Relaxed structures: BaGaO2F

In BaGaO2F, a fraction x of the Ga atoms was replaced by Sc. Every composition used one cell of 10 atoms with 2 of these sites, and the atoms and the lattice relaxed.

BaGaO2F (P4/mmm), relaxed in LDA (VASP):
{"group": "P4/mmm", "cell": {"a": 3.882, "c": 4.098}, "sites": [["Ba", "1d", 0.5, 0.5, 0.5], ["F", "1b", 0, 0, 0.5], ["Ga", "1a", 0, 0, 0], ["O", "2f", 0, 0.5, 0]]}

BaGaO2F (P4/mmm), relaxed in r2SCAN+rVV10 (VASP):
{"group": "P4/mmm", "cell": {"a": 3.925, "c": 4.149}, "sites": [["Ba", "1d", 0.5, 0.5, 0.5], ["F", "1b", 0, 0, 0.5], ["Ga", "1a", 0, 0, 0], ["O", "2f", 0, 0.5, 0]]}

BaGaO2F (P4/mmm), relaxed in PBEsol (CP2K):
{"group": "P4/mmm", "cell": {"a": 3.954, "c": 4.198}, "sites": [["Ba", "1d", 0.5, 0.5, 0.5], ["F", "1b", 0, 0, 0.5], ["Ga", "1a", 0, 0, 0], ["O", "2f", 0, 0.5, 0]]}

Ba2ScGaO4F2 (I4/mmm), relaxed in r2SCAN+rVV10 (VASP):
{"group": "I4/mmm", "cell": {"a": 5.702, "c": 8.322}, "sites": [["Ba", "4d", 0, 0.5, 0.25], ["F", "4e", 0, 0, 0.2502], ["Ga", "2b", 0, 0, 0.5], ["O", "8h", 0.2424, 0.2424, 0.5], ["Sc", "2a", 0, 0, 0]]}

Ba2ScGaO4F2 (I4/mmm), relaxed in PBEsol (CP2K):
{"group": "I4/mmm", "cell": {"a": 5.718, "c": 8.397}, "sites": [["Ba", "4d", 0, 0.5, 0.25], ["F", "4e", 0, 0, 0.2477], ["Ga", "2b", 0, 0, 0.5], ["O", "8h", 0.2434, 0.2434, 0.5], ["Sc", "2a", 0, 0, 0]]}

BaScO2F (P4/mmm), relaxed in LDA (VASP):
{"group": "P4/mmm", "cell": {"a": 4.106, "c": 4.084}, "sites": [["Ba", "1d", 0.5, 0.5, 0.5], ["F", "1b", 0, 0, 0.5], ["O", "2f", 0, 0.5, 0], ["Sc", "1a", 0, 0, 0]]}

BaScO2F (P4/mmm), relaxed in r2SCAN+rVV10 (VASP):
{"group": "P4/mmm", "cell": {"a": 4.16, "c": 4.15}, "sites": [["Ba", "1d", 0.5, 0.5, 0.5], ["F", "1b", 0, 0, 0.5], ["O", "2f", 0, 0.5, 0], ["Sc", "1a", 0, 0, 0]]}

BaScO2F (P4/mmm), relaxed in PBEsol (CP2K):
{"group": "P4/mmm", "cell": {"a": 4.157, "c": 4.159}, "sites": [["Ba", "1d", 0.5, 0.5, 0.5], ["F", "1b", 0, 0, 0.5], ["O", "2f", 0, 0.5, 0], ["Sc", "1a", 0, 0, 0]]}
